Relaxed structures: P-4m2 HgCdTe2(001) [zincblende (100)] on I4/mmm Ca4Bi2O(001)

2 cells of HgCdTe2(001) on 2 of Ca4Bi2O(001), with [110] along [1-10]; the film is strained by +2.5% and +2.5% in the plane and −3.6% along its normal. The learned potential PET-MAD placed the film on the substrate, for up to three pairs of terminations. DFT then relaxed up to 6 Å on each side of the interface, with the rest of the substrate held and the rest of the film rigid, and the same atoms of each slab alone.

The strained slab of P-4m2 HgCdTe2(001) [zincblende (100)] alone (8 Cd, 8 Hg and 16 Te atoms), relaxed in r2SCAN+rVV10:
32
Lattice="4.7218 4.7218 0 -4.7218 4.7218 0 0 0 35.84" pbc="T T F"
Hg -0.2 2.351 6.686
Te -0.2 4.985 6.793
Te -0.199 9.161 6.79
Cd -2.561 4.709 8.431
Cd 2.163 4.709 8.43
Te 2.148 2.348 10.02
Te 2.172 7.069 10.02
Hg -0.201 2.347 11.602
Hg -0.201 7.069 11.602
Te -0.201 4.708 13.188
Te 4.521 4.708 13.188
Cd -2.562 4.708 14.76
Cd 2.16 4.708 14.76
Te 2.16 2.347 16.332
Te 2.16 7.069 16.332
Hg -0.201 2.347 17.918
Hg -0.201 7.069 17.918
Te -0.201 4.708 19.504
Te 4.521 4.708 19.504
Cd -2.562 4.708 21.076
Cd 2.16 4.708 21.076
Te 2.16 2.347 22.648
Te 2.16 7.069 22.648
Hg -0.201 2.347 24.234
Hg -0.201 7.069 24.234
Te -0.198 4.719 25.829
Te 4.526 4.699 25.829
Cd -2.557 4.709 27.406
Cd 2.164 4.711 27.404
Te -2.284 2.347 29.054
Te 1.887 2.35 29.05
Hg -0.199 7.066 29.156
